Relaxed surfaces of NiPt3Sn4 (P-3m1)

Miller indices refer to the conventional cell with roughly a = 4.1 Å, c = 10.8 Å. A slab's termination, or an adsorbate's site, needn't be the most stable one. Unless it was free, the lattice is the bulk crystal's, which may come from another functional.

A (10-10) slab (3 Ni, 9 Pt and 12 Sn atoms), relaxed in RPBE:
24
Lattice="4.1722 0 0 0 10.8725 0 0 0 23.9153" pbc="T T F"
Sn 0 4.026 7.208
Sn 0 9.656 7.313
Pt 2.086 2.628 8.411
Pt 2.086 5.455 8.377
Pt 2.086 8.248 8.412
Ni 2.086 0.019 8.463
Sn 0 1.242 9.54
Sn 0 6.833 9.533
Sn 2.086 4.052 10.733
Sn 2.086 9.627 10.773
Pt 0 2.631 11.945
Ni 0 0 11.958
Pt 0 5.436 11.958
Pt 0 8.241 11.97
Sn 2.086 1.246 13.143
Sn 2.086 6.82 13.182
Sn 0 4.039 14.383
Sn 0 9.631 14.375
Pt 2.086 2.625 15.503
Pt 2.086 5.418 15.539
Pt 2.086 8.244 15.504
Ni 2.086 10.853 15.453
Sn 0 1.217 16.602
Sn 0 6.846 16.707

A (10-10) slab with H added as an adsorbate (1 H, 6 Ni, 18 Pt and 24 Sn atoms), relaxed in RPBE with the first 28 atoms held:
49
Lattice="8.3445 0 0 0 10.8725 0 0 0 23.9153" pbc="T T F"
Sn 0 4.026 5.958
Sn 4.172 4.026 5.958
Sn 0 9.656 6.063
Sn 4.172 9.656 6.063
Pt 2.086 5.455 7.127
Pt 6.258 5.455 7.127
Ni 2.086 0.019 7.213
Ni 6.258 0.019 7.213
Pt 2.086 2.628 7.161
Pt 6.258 2.628 7.161
Pt 2.086 8.248 7.162
Pt 6.258 8.248 7.162
Sn 0 1.242 8.29
Sn 4.172 1.242 8.29
Sn 0 6.833 8.283
Sn 4.172 6.833 8.283
Sn 2.086 4.052 9.483
Sn 6.258 4.052 9.483
Sn 2.086 9.627 9.523
Sn 6.258 9.627 9.523
Ni 0 0 10.708
Ni 4.172 0 10.708
Pt 0 2.631 10.695
Pt 4.172 2.631 10.695
Pt 0 5.436 10.708
Pt 4.172 5.436 10.708
Pt 0 8.241 10.72
Pt 4.172 8.241 10.72
Sn 2.086 1.23 11.906
Sn 6.258 1.244 11.887
Sn 2.086 6.85 11.943
Sn 6.258 6.82 11.929
Sn 0.003 4.048 13.123
Sn 4.169 4.048 13.123
Sn 4.18 9.63 13.116
Sn 8.337 9.63 13.116
Pt 2.086 2.642 14.248
Pt 6.258 2.639 14.241
Ni 6.258 10.852 14.215
Pt 2.086 5.444 14.273
Pt 6.258 5.412 14.283
Pt 6.258 8.249 14.265
Ni 2.086 10.866 14.307
Pt 2.086 8.245 14.395
Sn 4.187 1.243 15.327
Sn 8.33 1.243 15.327
H 2.086 9.623 15.433
Sn 4.201 6.814 15.462
Sn 8.316 6.814 15.462

A (10-10) slab with H added as an adsorbate (1 H, 6 Ni, 18 Pt and 24 Sn atoms), relaxed in RPBE with the first 28 atoms held:
49
Lattice="8.3445 0 0 0 10.8725 0 0 0 23.9153" pbc="T T F"
Sn 0 4.026 5.958
Sn 4.172 4.026 5.958
Sn 0 9.656 6.063
Sn 4.172 9.656 6.063
Pt 2.086 5.455 7.127
Pt 6.258 5.455 7.127
Ni 2.086 0.019 7.213
Ni 6.258 0.019 7.213
Pt 2.086 2.628 7.161
Pt 6.258 2.628 7.161
Pt 2.086 8.248 7.162
Pt 6.258 8.248 7.162
Sn 0 1.242 8.29
Sn 4.172 1.242 8.29
Sn 0 6.833 8.283
Sn 4.172 6.833 8.283
Sn 2.086 4.052 9.483
Sn 6.258 4.052 9.483
Sn 2.086 9.627 9.523
Sn 6.258 9.627 9.523
Ni 0 0 10.708
Ni 4.172 0 10.708
Pt 0 2.631 10.695
Pt 4.172 2.631 10.695
Pt 0 5.436 10.708
Pt 4.172 5.436 10.708
Pt 0 8.241 10.72
Pt 4.172 8.241 10.72
Sn 2.086 1.245 11.887
Sn 6.258 1.276 11.919
Sn 2.086 6.822 11.926
Sn 6.258 6.797 11.944
Sn 4.175 4.047 13.127
Sn 8.342 4.047 13.127
Sn 4.175 9.636 13.118
Sn 8.341 9.636 13.118
Pt 2.086 2.638 14.247
Pt 6.258 8.239 14.24
Pt 2.086 8.257 14.248
Ni 2.086 10.857 14.205
Ni 6.258 10.87 14.198
Pt 2.086 5.422 14.289
Pt 6.258 2.624 14.392
Pt 6.258 5.438 14.435
Sn 0.028 1.181 15.341
Sn 4.144 1.181 15.341
H 6.258 4.022 15.498
Sn 0.027 6.894 15.462
Sn 4.145 6.894 15.462

A (10-10) slab with H added as an adsorbate (1 H, 6 Ni, 18 Pt and 24 Sn atoms), relaxed in RPBE with the first 28 atoms held:
49
Lattice="8.3445 0 0 0 10.8725 0 0 0 23.9153" pbc="T T F"
Sn 0 4.026 5.958
Sn 4.172 4.026 5.958
Sn 0 9.656 6.063
Sn 4.172 9.656 6.063
Pt 2.086 5.455 7.127
Pt 6.258 5.455 7.127
Ni 2.086 0.019 7.213
Ni 6.258 0.019 7.213
Pt 2.086 2.628 7.161
Pt 6.258 2.628 7.161
Pt 2.086 8.248 7.162
Pt 6.258 8.248 7.162
Sn 0 1.242 8.29
Sn 4.172 1.242 8.29
Sn 0 6.833 8.283
Sn 4.172 6.833 8.283
Sn 2.086 4.052 9.483
Sn 6.258 4.052 9.483
Sn 2.086 9.627 9.523
Sn 6.258 9.627 9.523
Ni 0 0 10.708
Ni 4.172 0 10.708
Pt 0 2.631 10.695
Pt 4.172 2.631 10.695
Pt 0 5.436 10.708
Pt 4.172 5.436 10.708
Pt 0 8.241 10.72
Pt 4.172 8.241 10.72
Sn 2.093 1.243 11.874
Sn 6.252 1.243 11.874
Sn 2.087 6.82 11.915
Sn 6.257 6.82 11.915
Sn 4.172 4.036 13.143
Sn 0 4.059 13.134
Sn 0 9.626 13.131
Sn 4.172 9.648 13.132
Pt 2.078 2.639 14.241
Pt 6.266 2.639 14.241
Pt 2.085 8.244 14.237
Pt 6.259 8.244 14.237
Ni 2.085 10.86 14.194
Ni 6.259 10.86 14.194
Pt 2.084 5.433 14.277
Pt 6.26 5.433 14.277
Sn 0 1.22 15.287
Sn 4.172 1.233 15.32
Sn 4.172 6.858 15.441
Sn 0 6.861 15.472
H 0 1.134 17.044

A (10-10) slab with S added as an adsorbate (6 Ni, 18 Pt, 1 S and 24 Sn atoms), relaxed in RPBE with the first 28 atoms held:
49
Lattice="8.3445 0 0 0 10.8725 0 0 0 23.9153" pbc="T T F"
Sn 0 4.026 5.958
Sn 4.172 4.026 5.958
Sn 0 9.656 6.063
Sn 4.172 9.656 6.063
Pt 2.086 5.455 7.127
Pt 6.258 5.455 7.127
Ni 2.086 0.019 7.213
Ni 6.258 0.019 7.213
Pt 2.086 2.628 7.161
Pt 6.258 2.628 7.161
Pt 2.086 8.248 7.162
Pt 6.258 8.248 7.162
Sn 0 1.242 8.29
Sn 4.172 1.242 8.29
Sn 0 6.833 8.283
Sn 4.172 6.833 8.283
Sn 2.086 4.052 9.483
Sn 6.258 4.052 9.483
Sn 2.086 9.627 9.523
Sn 6.258 9.627 9.523
Ni 0 0 10.708
Ni 4.172 0 10.708
Pt 0 2.631 10.695
Pt 4.172 2.631 10.695
Pt 0 5.436 10.708
Pt 4.172 5.436 10.708
Pt 0 8.241 10.72
Pt 4.172 8.241 10.72
Sn 6.252 1.228 11.895
Sn 2.085 1.255 11.901
Sn 6.256 6.83 11.933
Sn 2.089 6.878 12.012
Sn 0.007 4.044 13.115
Sn 4.155 4.003 13.121
Sn 4.202 9.593 13.125
Sn 8.3 9.621 13.104
Ni 2.131 10.856 14.142
Pt 6.272 2.609 14.231
Pt 2.055 2.633 14.293
Pt 2.096 5.415 14.324
Pt 6.233 5.378 14.254
Pt 6.27 8.216 14.296
Ni 6.249 10.84 14.262
Pt 2.025 8.242 14.464
Sn 0.024 1.135 15.447
Sn 4.175 1.251 15.404
Sn 8.29 6.711 15.522
Sn 4.202 6.796 15.473
S 1.863 9.944 16.147

A (10-10) slab with S added as an adsorbate (6 Ni, 18 Pt, 1 S and 24 Sn atoms), relaxed in RPBE with the first 28 atoms held:
49
Lattice="8.3445 0 0 0 10.8725 0 0 0 23.9153" pbc="T T F"
Sn 0 4.026 5.958
Sn 4.172 4.026 5.958
Sn 0 9.656 6.063
Sn 4.172 9.656 6.063
Pt 2.086 5.455 7.127
Pt 6.258 5.455 7.127
Ni 2.086 0.019 7.213
Ni 6.258 0.019 7.213
Pt 2.086 2.628 7.161
Pt 6.258 2.628 7.161
Pt 2.086 8.248 7.162
Pt 6.258 8.248 7.162
Sn 0 1.242 8.29
Sn 4.172 1.242 8.29
Sn 0 6.833 8.283
Sn 4.172 6.833 8.283
Sn 2.086 4.052 9.483
Sn 6.258 4.052 9.483
Sn 2.086 9.627 9.523
Sn 6.258 9.627 9.523
Ni 0 0 10.708
Ni 4.172 0 10.708
Pt 0 2.631 10.695
Pt 4.172 2.631 10.695
Pt 0 5.436 10.708
Pt 4.172 5.436 10.708
Pt 0 8.241 10.72
Pt 4.172 8.241 10.72
Sn 2.099 6.819 11.918
Sn 6.246 6.819 11.918
Sn 2.093 1.228 11.964
Sn 6.251 1.228 11.964
Sn 0 4.021 13.102
Sn 4.172 4.069 13.117
Sn 0 9.588 13.058
Sn 4.172 9.73 13.185
Pt 2.106 8.256 14.229
Pt 6.239 8.256 14.229
Pt 2.137 2.665 14.31
Pt 6.207 2.665 14.31
Pt 2.062 5.446 14.278
Pt 6.283 5.446 14.278
Ni 1.871 0.016 14.43
Ni 6.473 0.016 14.43
Sn 4.172 1.172 15.355
Sn 4.172 6.845 15.421
Sn 0 6.898 15.451
S 0 10.656 15.779
Sn 0 2.294 15.967
